Relaxed structures: P4/ncc Sr3SiO5(100) on Cmc21 Gd3GaO6(110)

1 cell of Sr3SiO5(100) on 2 of Gd3GaO6(110), with [010] along [1-10]; the film is strained by +3.5% and +1.0% in the plane and −0.9% along its normal. The learned potential PET-MAD placed the film on the substrate, for up to three pairs of terminations. DFT then relaxed up to 6 Å on each side of the interface, with the rest of the substrate held and the rest of the film rigid, and the same atoms of each slab alone.

The interface (12 Ga, 36 Gd, 132 O, 12 Si and 36 Sr atoms), relaxed in r2SCAN+rVV10:
228
Lattice="0 7.1407 0 -10.8969 0 0 0 0 56" pbc="T T F"
O -9.717 6.855 7.258
O -4.268 6.855 7.258
O -9.593 2.862 7.509
O -4.144 2.862 7.509
Gd -10.438 4.82 7.536
Gd -4.989 4.82 7.536
Ga -10.406 1.279 7.989
Ga -4.958 1.279 7.989
O -6.751 1.398 8.308
O -1.303 1.398 8.308
O -6.684 4.799 8.779
O -1.236 4.799 8.779
Gd -7.948 6.745 8.884
Gd -2.499 6.745 8.884
O -9.342 4.996 9.343
O -3.894 4.996 9.343
Gd -8.13 3.044 9.414
Gd -2.681 3.044 9.414
O -9.433 1.11 9.66
O -3.984 1.11 9.66
O -6.743 6.877 10.765
O -1.294 6.877 10.765
Gd -10.889 4.856 10.946
Gd -5.44 4.856 10.946
O -6.676 2.964 11.149
O -1.228 2.964 11.149
O -9.405 3.222 11.436
O -3.957 3.222 11.436
Gd -10.637 1.367 11.547
Gd -5.189 1.367 11.547
O -9.585 6.468 12.157
O -4.137 6.468 12.157
Ga -7.759 6.652 12.295
Ga -2.311 6.652 12.295
O -6.8 5.167 12.905
O -1.352 5.167 12.905
Gd -7.929 3.183 13.026
Gd -2.481 3.183 13.026
O -7.005 0.855 13.366
O -1.556 0.855 13.366
O -9.729 1.53 13.905
O -4.281 1.53 13.905
Gd -10.653 6.341 14.245
Gd -5.205 6.341 14.245
O -9.524 4.358 14.366
O -4.076 4.358 14.366
Ga -10.483 2.873 14.976
Ga -5.035 2.873 14.976
O -6.854 3.081 15.143
O -1.406 3.081 15.143
Gd -7.929 1.04 15.712
Gd -2.481 1.04 15.712
O -6.688 6.309 15.895
O -1.239 6.309 15.895
O -9.412 6.579 16.111
O -3.963 6.579 16.111
Gd -8.181 4.657 16.4
Gd -2.732 4.657 16.4
O -9.524 2.607 16.56
O -4.076 2.607 16.56
O -6.8 1.363 17.673
O -1.352 1.363 17.673
Gd -5.457 6.453 17.833
Gd -0.008 6.453 17.833
O -6.688 4.531 18.122
O -1.239 4.531 18.122
O -9.412 4.802 18.338
O -3.963 4.802 18.338
Gd -10.653 2.929 18.521
Gd -5.205 2.929 18.521
O -9.578 0.888 19.09
O -4.13 0.888 19.09
Ga -7.759 1.097 19.257
Ga -2.311 1.097 19.257
O -6.8 6.752 19.868
O -1.352 6.752 19.868
Gd -7.929 4.769 19.989
Gd -2.481 4.769 19.989
O -7.005 2.44 20.329
O -1.556 2.44 20.329
O -9.729 3.115 20.867
O -4.281 3.115 20.867
Gd -10.653 0.786 21.207
Gd -5.205 0.786 21.207
O -9.524 5.944 21.328
O -4.076 5.944 21.328
Ga -10.491 4.47 21.899
Ga -5.042 4.462 21.93
O -6.854 4.668 22.114
O -1.408 4.664 22.096
Gd -7.923 2.607 22.663
Gd -2.491 2.611 22.652
O -1.255 0.748 22.828
O -6.681 0.74 22.857
O -9.406 0.999 23.085
O -3.969 1.006 23.112
Gd -8.175 6.239 23.411
Gd -2.756 6.226 23.369
O -9.506 4.205 23.463
O -4.115 4.195 23.525
O -6.805 2.898 24.623
O -1.375 2.93 24.588
Gd -5.454 0.911 24.847
Gd -0.015 0.884 24.792
O -1.196 6.088 24.943
O -6.672 6.17 25.081
Gd -10.677 4.445 25.333
Gd -5.332 4.438 25.457
O -9.424 6.341 25.474
O -3.963 6.314 25.472
O -9.559 2.529 26.034
O -4.123 2.592 26.238
Ga -2.302 2.72 26.224
Ga -7.742 2.672 26.276
O -1.426 1.14 26.654
O -6.716 1.221 26.824
Gd -2.346 6.292 26.904
Gd -7.834 6.434 27.075
O -1.495 4.149 27.153
O -7.172 4.185 27.157
Sr -10.737 2.302 28.24
O -8.981 0.673 28.652
Sr -4.992 1.771 28.657
O -3.312 6.687 28.877
O -7.061 6.198 29.277
O -1.826 1.727 29.532
Si -7.979 0.281 29.898
Sr -7.704 3.844 29.876
O -10.116 3.69 30.025
O -4.795 3.689 30.018
Si -2.532 0.374 30.086
Sr -2.421 4.094 30.132
O -6.931 1.479 30.282
O -1.456 6.53 30.803
O -3.728 0.786 31.11
Sr -5.28 5.945 31.162
O -8.843 6.932 31.176
Sr -10.695 1.549 31.381
Sr -10.541 5.23 31.935
Sr -5.292 2.38 32.124
O -7 4.44 32.238
O -1.477 3.158 32.29
O -3.48 4.92 32.669
O -8.954 2.63 32.797
O -5.615 0.206 33.373
Sr -2.585 0.172 33.377
O -0.102 0.233 33.438
Si -7.973 3.788 33.392
Si -2.497 3.813 33.391
Sr -8.058 0.226 33.491
O -3.498 2.699 34.069
O -8.945 4.931 34.068
O -6.941 3.118 34.475
O -1.506 4.495 34.495
Sr -10.698 2.457 34.668
Sr -5.235 5.173 34.672
Sr -5.219 1.599 35.528
Sr -10.682 6.025 35.525
O -8.97 0.943 35.716
O -3.518 6.703 35.704
O -1.52 1.352 36.125
O -6.971 6.265 36.126
Si -7.962 0.24 36.806
Si -2.513 0.24 36.806
O -10.351 3.82 36.806
Sr -7.88 3.791 36.799
O -4.905 3.818 36.809
Sr -2.434 3.789 36.813
O -6.968 1.353 37.487
O -1.523 6.264 37.487
O -3.522 0.942 37.896
O -8.966 6.704 37.91
Sr -10.668 1.598 38.087
Sr -5.235 6.024 38.089
Sr -5.251 2.456 38.947
Sr -10.683 5.171 38.941
O -1.493 3.117 39.137
O -6.954 4.495 39.118
O -8.947 2.699 39.547
O -3.499 4.929 39.546
O -5.565 0.236 40.226
O -0.117 0.234 40.224
Sr -8.035 0.261 40.229
Sr -2.586 0.26 40.22
Si -7.955 3.815 40.223
Si -2.506 3.814 40.226
O -3.498 2.699 40.905
O -8.945 4.931 40.905
O -6.941 3.118 41.312
O -1.506 4.495 41.331
Sr -10.698 2.457 41.505
Sr -5.235 5.173 41.508
Sr -5.219 1.599 42.364
Sr -10.682 6.025 42.361
O -3.518 6.703 42.541
O -8.97 0.943 42.552
O -1.52 1.352 42.962
O -6.971 6.265 42.962
O -10.366 3.834 43.549
Si -7.975 0.232 43.644
Si -2.513 0.245 43.637
O -4.906 3.775 43.596
Sr -2.446 3.785 43.605
Sr -7.875 3.752 43.669
O -6.985 1.313 44.407
O -1.564 6.271 44.373
O -3.525 0.923 44.734
O -8.993 6.711 44.74
Sr -5.199 5.947 44.829
Sr -10.733 1.652 45.064
Sr -10.638 5.081 45.666
O -1.486 3.298 45.842
Sr -5.152 2.39 45.927
O -6.836 4.497 45.929
O -9.066 3.042 46.139
O -3.713 4.691 46.425
Sr -2.599 0.131 46.936
Sr -7.888 0.522 46.868
Si -7.946 3.86 46.977
O -5.521 7.082 47.046
O -0.076 0.141 47.127
Si -2.478 3.764 47.057
O -3.204 2.459 47.688
O -8.606 5.148 47.79
O -7.034 2.855 47.871
O -1.666 4.82 48.026
Sr -5.449 5.017 48.076
Sr -10.671 5.883 48.826

The strained slab of P4/ncc Sr3SiO5(100) alone (60 O, 12 Si and 36 Sr atoms), relaxed in r2SCAN+rVV10:
108
Lattice="0 7.1407 0 -10.8969 0 0 0 0 34.56" pbc="T T F"
Sr -10.72 2.271 6.987
Sr -4.991 1.444 7.745
O -8.816 1.214 7.755
O -3.439 6.413 7.898
O -1.877 1.556 7.983
O -7.259 6.011 8.094
Si -7.986 0.172 8.73
O -10.415 3.685 8.678
Si -2.523 0.264 8.804
O -4.928 3.508 8.768
Sr -7.883 3.685 8.864
Sr -2.552 4.084 8.944
O -6.756 1.114 9.353
O -1.395 6.585 9.629
O -3.627 0.896 9.861
Sr -5.316 5.926 9.865
O -8.968 6.845 9.954
Sr -10.72 1.481 10.132
Sr -10.624 5.204 10.745
Sr -5.274 2.349 10.972
O -1.472 3.106 11.064
O -6.949 4.471 11.057
O -8.91 2.683 11.422
O -3.463 4.864 11.386
Sr -2.599 0.167 12.124
Sr -8.025 0.193 12.205
O -5.558 0.177 12.192
O -0.099 0.226 12.232
Si -7.953 3.792 12.161
Si -2.491 3.775 12.157
O -3.497 2.672 12.836
O -8.945 4.904 12.835
O -6.941 3.091 13.242
O -1.505 4.468 13.262
Sr -10.698 2.43 13.435
Sr -5.235 5.146 13.439
Sr -5.218 1.572 14.295
Sr -10.682 5.998 14.292
O -8.97 0.915 14.483
O -3.518 6.676 14.471
O -1.519 1.325 14.892
O -6.971 6.238 14.893
Si -7.962 0.213 15.573
Si -2.513 0.213 15.574
O -10.351 3.793 15.573
Sr -7.88 3.764 15.566
O -4.905 3.791 15.576
Sr -2.434 3.762 15.58
O -6.967 1.326 16.254
O -1.522 6.237 16.254
O -3.522 0.915 16.663
O -8.966 6.676 16.677
Sr -10.668 1.571 16.854
Sr -5.234 5.997 16.856
Sr -5.251 2.429 17.715
Sr -10.682 5.144 17.708
O -1.493 3.09 17.904
O -6.954 4.468 17.885
O -8.947 2.672 18.314
O -3.498 4.902 18.313
Sr -8.034 0.234 18.996
O -5.564 0.209 18.993
Sr -2.586 0.232 18.987
O -0.116 0.207 18.991
Si -7.955 3.788 18.99
Si -2.506 3.787 18.994
O -3.497 2.672 19.672
O -8.945 4.904 19.672
O -6.941 3.091 20.079
O -1.505 4.468 20.099
Sr -10.698 2.43 20.272
Sr -5.235 5.146 20.275
Sr -5.218 1.572 21.132
Sr -10.682 5.998 21.128
O -8.97 0.915 21.319
O -3.518 6.676 21.308
O -1.519 1.325 21.729
O -6.971 6.238 21.729
O -10.366 3.807 22.316
Si -7.974 0.205 22.411
Si -2.513 0.218 22.404
Sr -7.875 3.725 22.436
O -4.906 3.748 22.363
Sr -2.445 3.758 22.372
O -1.563 6.244 23.14
O -6.985 1.286 23.174
O -3.525 0.896 23.501
O -8.992 6.684 23.508
Sr -5.198 5.92 23.596
Sr -10.733 1.625 23.831
Sr -10.638 5.054 24.433
O -1.485 3.271 24.609
Sr -5.152 2.363 24.695
O -6.836 4.469 24.696
O -9.066 3.014 24.907
O -3.713 4.664 25.192
Sr -7.888 0.495 25.635
Sr -2.599 0.104 25.703
Si -7.946 3.833 25.744
Si -2.478 3.736 25.824
O -5.52 7.055 25.813
O -0.075 0.114 25.894
O -3.204 2.432 26.455
O -7.033 2.828 26.638
O -8.605 5.121 26.557
O -1.665 4.793 26.792
Sr -5.448 4.99 26.843
Sr -10.671 5.856 27.593

The interface (12 Ga, 36 Gd, 132 O, 12 Si and 36 Sr atoms), relaxed in r2SCAN+rVV10:
228
Lattice="0 7.1407 0 -10.8969 0 0 0 0 53.76" pbc="T T F"
O -9.717 6.855 6.537
O -4.268 6.855 6.537
O -9.593 2.862 6.788
O -4.144 2.862 6.788
Gd -10.438 4.82 6.815
Gd -4.989 4.82 6.815
Ga -10.406 1.279 7.268
Ga -4.958 1.279 7.268
O -6.751 1.398 7.587
O -1.303 1.398 7.587
O -6.684 4.799 8.058
O -1.236 4.799 8.058
Gd -7.948 6.745 8.163
Gd -2.499 6.745 8.163
O -9.342 4.996 8.623
O -3.894 4.996 8.623
Gd -8.13 3.044 8.693
Gd -2.681 3.044 8.693
O -9.433 1.11 8.939
O -3.984 1.11 8.939
O -6.743 6.877 10.044
O -1.294 6.877 10.044
Gd -10.889 4.856 10.225
Gd -5.44 4.856 10.225
O -6.676 2.964 10.428
O -1.228 2.964 10.428
O -9.405 3.222 10.715
O -3.957 3.222 10.715
Gd -10.637 1.367 10.826
Gd -5.189 1.367 10.826
O -9.585 6.468 11.436
O -4.137 6.468 11.436
Ga -7.759 6.652 11.574
Ga -2.311 6.652 11.574
O -6.8 5.167 12.184
O -1.352 5.167 12.184
Gd -7.929 3.183 12.305
Gd -2.481 3.183 12.305
O -7.005 0.855 12.645
O -1.556 0.855 12.645
O -9.729 1.53 13.184
O -4.281 1.53 13.184
Gd -10.653 6.341 13.523
Gd -5.205 6.341 13.523
O -9.524 4.358 13.645
O -4.076 4.358 13.645
Ga -10.483 2.873 14.255
Ga -5.035 2.873 14.255
O -6.854 3.081 14.422
O -1.406 3.081 14.422
Gd -7.929 1.04 14.991
Gd -2.481 1.04 14.991
O -6.688 6.309 15.174
O -1.239 6.309 15.174
O -9.412 6.579 15.39
O -3.963 6.579 15.39
Gd -8.181 4.657 15.679
Gd -2.732 4.657 15.679
O -9.524 2.607 15.839
O -4.076 2.607 15.839
O -6.8 1.363 16.952
O -1.352 1.363 16.952
Gd -5.457 6.453 17.112
Gd -0.008 6.453 17.112
O -6.688 4.531 17.401
O -1.239 4.531 17.401
O -9.412 4.802 17.617
O -3.963 4.802 17.617
Gd -10.653 2.929 17.8
Gd -5.205 2.929 17.8
O -9.578 0.888 18.369
O -4.13 0.888 18.369
Ga -7.759 1.097 18.536
Ga -2.311 1.097 18.536
O -6.8 6.752 19.147
O -1.352 6.752 19.147
Gd -7.929 4.769 19.268
Gd -2.481 4.769 19.268
O -7.005 2.44 19.608
O -1.556 2.44 19.608
O -9.729 3.115 20.146
O -4.281 3.115 20.146
Gd -10.653 0.786 20.486
Gd -5.205 0.786 20.486
O -9.524 5.944 20.607
O -4.076 5.944 20.607
Ga -5.035 4.45 21.172
Ga -10.488 4.469 21.221
O -1.405 4.649 21.394
O -6.853 4.657 21.378
Gd -7.976 2.611 22.008
O -6.697 0.764 22.114
O -1.221 0.774 22.136
Gd -2.441 2.632 22.098
O -9.406 0.948 22.43
O -3.968 1.034 22.369
Gd -8.14 6.222 22.55
Gd -2.724 6.264 22.593
O -4.084 4.191 22.749
O -9.556 4.304 22.829
O -6.801 2.892 23.909
Gd -5.468 0.911 24.084
O -1.404 2.796 24.132
Gd -0.023 0.912 24.206
O -6.704 6.084 24.237
O -1.23 6.1 24.221
Gd -5.243 4.356 24.615
O -4.051 6.326 24.595
Gd -10.798 4.377 24.823
O -9.512 2.53 25.197
O -9.634 6.311 25.449
O -4.078 2.566 25.478
Ga -7.765 2.649 25.594
O -6.742 1.169 26.061
Ga -2.268 2.611 26.065
Gd -2.527 6.359 26.077
O -1.265 1.001 26.184
Gd -7.632 6.281 26.232
O -6.97 4.093 26.492
O -1.667 4.37 26.482
Sr -5.269 2.446 27.783
Sr -10.538 6.968 27.871
O -2.7 2.337 28.031
O -3.395 6.876 28.148
O -9.051 1.901 28.331
O -7.775 6.636 28.437
Si -2.737 0.995 28.99
Sr -2.54 4.565 29.131
Si -8.138 0.904 29.231
Sr -8.151 4.233 29.183
O -4.979 4.311 29.195
O -10.509 4.883 29.16
O -1.288 0.509 29.543
O -6.774 1.651 29.689
O -3.741 1.389 30.2
Sr -5.362 6.561 30.207
Sr -10.775 2.418 30.351
O -9.112 0.454 30.45
Sr -5.361 3.024 31.24
Sr -10.842 6.053 31.262
O -1.622 3.825 31.391
O -7.051 5.189 31.382
O -8.989 3.395 31.764
O -3.526 5.668 31.765
Sr -2.759 0.971 32.512
Si -8.051 4.53 32.491
Si -2.612 4.522 32.496
Sr -8.094 0.935 32.606
O -5.65 0.92 32.574
O -0.299 1 32.56
O -3.608 3.407 33.179
O -9.055 5.64 33.179
O -7.051 3.826 33.586
O -1.616 5.203 33.605
Sr -10.808 3.165 33.779
Sr -5.345 5.881 33.782
Sr -5.329 2.307 34.639
Sr -10.793 6.733 34.635
O -3.628 0.27 34.815
O -9.081 1.651 34.826
O -1.63 2.06 35.236
O -7.081 6.973 35.236
Si -8.072 0.949 35.916
Si -2.623 0.948 35.917
O -10.461 4.528 35.917
Sr -7.99 4.499 35.91
O -5.015 4.526 35.919
Sr -2.544 4.497 35.923
O -7.078 2.061 36.597
O -1.633 6.972 36.598
O -9.076 0.271 37.02
O -3.632 1.65 37.007
Sr -10.778 2.306 37.197
Sr -5.345 6.732 37.2
Sr -5.362 3.164 38.058
Sr -10.793 5.879 38.052
O -1.603 3.825 38.248
O -7.064 5.203 38.228
O -9.057 3.407 38.657
O -3.609 5.637 38.656
O -5.675 0.944 39.337
O -0.227 0.943 39.334
Sr -8.145 0.969 39.339
Sr -2.697 0.967 39.331
Si -8.065 4.523 39.334
Si -2.616 4.522 39.337
O -3.608 3.407 40.016
O -9.055 5.64 40.015
O -7.051 3.826 40.422
O -1.616 5.203 40.442
Sr -10.808 3.165 40.615
Sr -5.345 5.881 40.619
Sr -5.329 2.307 41.475
Sr -10.793 6.733 41.472
O -3.628 0.27 41.651
O -9.081 1.651 41.663
O -1.63 2.06 42.072
O -7.081 6.973 42.073
Sr -7.992 4.535 42.681
O -4.987 4.489 42.67
Sr -2.546 4.497 42.694
O -10.436 4.557 42.672
Si -8.084 0.943 42.763
Si -2.637 0.957 42.764
O -7.143 2.064 43.506
O -1.705 6.971 43.511
O -9.096 0.284 43.865
O -3.649 1.619 43.863
Sr -10.749 2.466 43.975
Sr -5.309 6.572 43.979
O -1.59 4.011 44.895
O -7.042 5.02 44.887
Sr -5.364 3.02 45.011
Sr -10.807 6.012 45.003
O -9.455 3.927 45.654
O -4.009 5.105 45.651
O -5.605 0.617 46.135
Sr -2.603 0.784 46.087
Sr -8.063 1.118 46.092
O -0.147 1.281 46.135
Si -2.583 4.466 46.131
Si -8.031 4.572 46.128
O -7.154 3.433 46.903
O -1.707 5.611 46.898
O -2.781 3.102 47.015
O -8.231 5.939 47.007
Sr -0.26 3.245 47.309
Sr -5.707 5.796 47.311

The strained slab of P4/ncc Sr3SiO5(100) alone (60 O, 12 Si and 36 Sr atoms), relaxed in r2SCAN+rVV10:
108
Lattice="0 7.1407 0 -10.8969 0 0 0 0 33.6" pbc="T T F"
Sr -4.971 2.205 7.138
Sr -10.428 6.793 7.135
O -2.453 2.337 7.392
O -7.914 6.654 7.389
O -8.98 2.02 7.512
O -3.521 6.969 7.509
Si -8.103 0.875 8.28
Si -2.651 0.975 8.281
O -5.072 4.168 8.307
Sr -8.083 4.338 8.344
Sr -2.624 4.656 8.348
O -10.529 4.827 8.304
O -1.227 0.342 8.78
O -6.675 1.509 8.768
Sr -10.766 2.423 9.416
Sr -5.317 6.567 9.414
O -9.087 0.414 9.52
O -3.644 1.439 9.513
Sr -5.381 2.973 10.451
Sr -10.822 6.018 10.45
O -1.582 3.817 10.568
O -7.036 5.173 10.559
O -8.975 3.381 10.912
O -3.519 5.614 10.911
Sr -8.141 0.902 11.736
O -5.686 0.888 11.745
Sr -2.693 0.953 11.727
O -0.238 0.959 11.747
Si -8.041 4.505 11.661
Si -2.593 4.487 11.664
O -3.599 3.381 12.351
O -9.047 5.613 12.351
O -7.043 3.8 12.758
O -1.608 5.177 12.778
Sr -10.8 3.139 12.951
Sr -5.337 5.855 12.955
Sr -5.321 2.281 13.811
Sr -10.784 6.706 13.807
O -3.62 0.244 13.987
O -9.072 1.624 13.998
O -1.621 2.034 14.408
O -7.073 6.947 14.408
Si -8.064 0.922 15.088
Si -2.615 0.922 15.089
O -10.453 4.501 15.089
Sr -7.982 4.473 15.082
O -5.007 4.5 15.091
Sr -2.536 4.47 15.095
O -7.069 2.034 15.77
O -1.625 6.946 15.77
O -9.068 0.244 16.192
O -3.624 1.624 16.179
Sr -10.77 2.28 16.369
Sr -5.336 6.706 16.372
Sr -5.353 3.138 17.23
Sr -10.785 5.853 17.224
O -1.595 3.798 17.42
O -7.056 5.177 17.401
O -9.049 3.381 17.83
O -3.601 5.611 17.828
Sr -8.136 0.943 18.511
O -5.667 0.918 18.509
Sr -2.688 0.941 18.503
O -0.218 0.916 18.507
Si -8.057 4.497 18.506
Si -2.608 4.496 18.509
O -3.599 3.381 19.188
O -9.047 5.613 19.188
O -7.043 3.8 19.595
O -1.608 5.177 19.614
Sr -10.8 3.139 19.788
Sr -5.337 5.855 19.791
Sr -5.321 2.281 20.647
Sr -10.784 6.706 20.644
O -3.62 0.244 20.823
O -9.072 1.624 20.835
O -1.621 2.034 21.244
O -7.073 6.947 21.245
O -10.428 4.53 21.844
O -4.979 4.463 21.842
Si -8.076 0.917 21.935
Si -2.629 0.931 21.936
Sr -7.984 4.509 21.853
Sr -2.538 4.47 21.866
O -7.134 2.038 22.678
O -1.697 6.945 22.683
O -9.088 0.258 23.037
O -3.641 1.592 23.035
Sr -10.74 2.44 23.147
Sr -5.301 6.546 23.151
O -1.582 3.985 24.067
O -7.034 4.994 24.059
Sr -5.356 2.994 24.184
Sr -10.799 5.986 24.175
O -9.447 3.901 24.826
O -4.001 5.079 24.823
O -5.597 0.591 25.307
Sr -2.594 0.758 25.259
Sr -8.055 1.092 25.264
O -0.139 1.255 25.307
Si -2.575 4.44 25.303
Si -8.023 4.546 25.3
O -7.146 3.407 26.076
O -1.699 5.584 26.07
O -2.773 3.076 26.187
O -8.223 5.912 26.179
Sr -0.251 3.218 26.481
Sr -5.699 5.77 26.483

The interface (12 Ga, 36 Gd, 132 O, 12 Si and 36 Sr atoms), relaxed in r2SCAN+rVV10:
228
Lattice="0 7.1407 0 -10.8969 0 0 0 0 56" pbc="T T F"
O -9.717 6.855 7.156
O -4.268 6.855 7.156
O -9.593 2.862 7.407
O -4.144 2.862 7.407
Gd -10.438 4.82 7.434
Gd -4.989 4.82 7.434
Ga -10.406 1.279 7.887
Ga -4.958 1.279 7.887
O -6.751 1.398 8.206
O -1.303 1.398 8.206
O -6.684 4.799 8.677
O -1.236 4.799 8.677
Gd -7.948 6.745 8.782
Gd -2.499 6.745 8.782
O -9.342 4.996 9.242
O -3.894 4.996 9.242
Gd -8.13 3.044 9.312
Gd -2.681 3.044 9.312
O -9.433 1.11 9.558
O -3.984 1.11 9.558
O -6.743 6.877 10.663
O -1.294 6.877 10.663
Gd -10.889 4.856 10.844
Gd -5.44 4.856 10.844
O -6.676 2.964 11.047
O -1.228 2.964 11.047
O -9.405 3.222 11.334
O -3.957 3.222 11.334
Gd -10.637 1.367 11.445
Gd -5.189 1.367 11.445
O -9.585 6.468 12.055
O -4.137 6.468 12.055
Ga -7.759 6.652 12.193
Ga -2.311 6.652 12.193
O -6.8 5.167 12.803
O -1.352 5.167 12.803
Gd -7.929 3.183 12.924
Gd -2.481 3.183 12.924
O -7.005 0.855 13.264
O -1.556 0.855 13.264
O -9.729 1.53 13.803
O -4.281 1.53 13.803
Gd -10.653 6.341 14.143
Gd -5.205 6.341 14.143
O -9.524 4.358 14.264
O -4.076 4.358 14.264
Ga -10.483 2.873 14.874
Ga -5.035 2.873 14.874
O -6.854 3.081 15.041
O -1.406 3.081 15.041
Gd -7.929 1.04 15.61
Gd -2.481 1.04 15.61
O -6.688 6.309 15.793
O -1.239 6.309 15.793
O -9.412 6.579 16.009
O -3.963 6.579 16.009
Gd -8.181 4.657 16.298
Gd -2.732 4.657 16.298
O -9.524 2.607 16.458
O -4.076 2.607 16.458
O -6.8 1.363 17.571
O -1.352 1.363 17.571
Gd -5.457 6.453 17.731
Gd -0.008 6.453 17.731
O -6.688 4.531 18.02
O -1.239 4.531 18.02
O -9.412 4.802 18.236
O -3.963 4.802 18.236
Gd -10.653 2.929 18.419
Gd -5.205 2.929 18.419
O -9.578 0.888 18.988
O -4.13 0.888 18.988
Ga -7.759 1.097 19.155
Ga -2.311 1.097 19.155
O -6.8 6.752 19.766
O -1.352 6.752 19.766
Gd -7.929 4.769 19.887
Gd -2.481 4.769 19.887
O -7.005 2.44 20.227
O -1.556 2.44 20.227
O -9.729 3.115 20.765
O -4.281 3.115 20.765
Gd -10.653 0.786 21.105
Gd -5.205 0.786 21.105
O -9.524 5.944 21.226
O -4.076 5.944 21.226
Ga -10.488 4.468 21.835
Ga -5.044 4.471 21.77
O -1.405 4.665 21.991
O -6.844 4.662 22.065
Gd -7.952 2.58 22.521
Gd -2.482 2.597 22.536
O -6.71 0.716 22.703
O -1.263 0.708 22.728
O -9.449 1 23.02
O -3.982 1.003 23.049
O -4.054 4.198 23.326
Gd -2.748 6.215 23.323
Gd -8.221 6.264 23.326
O -9.519 4.221 23.41
O -6.864 2.792 24.451
O -1.358 2.935 24.454
Gd -0.087 0.869 24.717
Gd -5.457 0.938 24.802
O -1.24 6.07 24.949
Gd -5.428 4.492 25.039
O -6.722 6.268 24.954
Gd -10.698 4.428 25.355
O -4.013 6.287 25.438
O -9.457 6.362 25.535
O -9.624 2.457 26.056
Ga -7.797 2.626 26.099
O -4.179 2.829 26.057
Ga -2.345 2.784 26.072
O -1.607 1.149 26.501
O -7.123 4.218 26.727
O -6.822 1.237 26.805
O -1.451 4.109 27.026
Gd -2.411 6.241 26.984
Gd -7.799 6.363 27.04
Sr -10.743 1.58 28.164
Sr -5.264 3.706 28.243
O -8.897 0.088 28.938
O -3.498 5.383 28.914
O -1.798 0.245 29.161
O -7.176 5.24 29.272
Si -2.648 6.275 30.039
Si -8.072 6.349 30.094
O -10.49 2.596 30.186
Sr -8.059 2.537 30.338
O -4.908 2.856 30.254
Sr -2.453 2.979 30.253
O -1.608 5.31 30.844
O -7.098 0.216 30.921
O -3.634 6.93 31.145
O -9.097 5.679 31.158
Sr -10.893 0.379 31.375
Sr -5.398 5.089 31.373
Sr -5.267 1.363 32.12
Sr -10.749 4.133 32.141
O -1.618 2.059 32.386
O -7.054 3.459 32.395
O -9.034 1.668 32.763
O -3.575 3.887 32.799
Si -8.051 2.764 33.499
Si -2.607 2.76 33.495
O -5.638 6.314 33.514
Sr -2.701 6.283 33.483
O -0.202 6.334 33.508
Sr -8.127 6.373 33.465
O -3.595 1.641 34.163
O -9.044 3.874 34.163
O -7.052 2.078 34.589
O -1.591 3.455 34.57
Sr -10.782 1.4 34.766
Sr -5.348 4.116 34.763
Sr -5.332 0.548 35.619
Sr -10.765 4.974 35.623
O -3.62 5.63 35.81
O -9.065 7.011 35.798
O -1.621 0.308 36.22
O -7.066 5.22 36.22
O -10.452 2.754 36.903
Sr -7.981 2.784 36.907
O -5.001 2.753 36.901
Sr -2.53 2.782 36.894
Si -8.06 6.333 36.901
Si -2.612 6.332 36.9
O -7.07 0.309 37.582
O -1.617 5.22 37.581
O -9.069 5.631 37.991
O -3.616 7.01 38.004
Sr -10.781 0.549 38.184
Sr -5.318 4.975 38.181
Sr -5.333 1.402 39.036
Sr -10.798 4.117 39.042
O -1.604 2.077 39.212
O -7.04 3.456 39.232
O -9.046 1.644 39.64
O -3.597 3.874 39.642
Si -8.053 2.759 40.321
Si -2.605 2.758 40.318
Sr -8.133 6.313 40.315
O -5.663 6.338 40.319
Sr -2.684 6.312 40.323
O -0.215 6.337 40.321
O -3.595 1.641 40.999
O -9.044 3.874 41
O -7.052 2.078 41.426
O -1.591 3.455 41.406
Sr -10.782 1.4 41.603
Sr -5.348 4.116 41.599
Sr -5.332 0.548 42.456
Sr -10.765 4.974 42.459
O -3.62 5.63 42.647
O -9.065 7.011 42.635
O -1.621 0.308 43.057
O -7.066 5.22 43.056
O -5.032 2.745 43.663
O -10.48 2.774 43.666
Sr -2.544 2.797 43.74
Si -8.072 6.315 43.728
Si -2.624 6.347 43.727
Sr -7.992 2.732 43.752
O -7.102 0.262 44.5
O -1.646 5.266 44.5
O -9.096 5.628 44.81
O -3.649 7.034 44.808
Sr -10.822 0.577 45.138
Sr -5.368 4.948 45.135
Sr -5.253 1.561 45.801
Sr -10.705 3.964 45.803
O -1.567 2.117 45.989
O -7.011 3.408 45.996
O -9.128 1.894 46.302
O -3.68 3.634 46.303
Sr -2.635 6.089 46.911
Sr -8.079 6.579 46.911
Si -2.583 2.723 47.121
Si -8.032 2.803 47.124
O -0.148 6.21 47.226
O -5.593 6.462 47.225
O -3.373 1.47 47.848
O -8.823 4.056 47.851
O -7.191 1.765 48.079
O -1.738 3.76 48.076
Sr -5.321 0.715 48.939
Sr -10.768 4.816 48.94
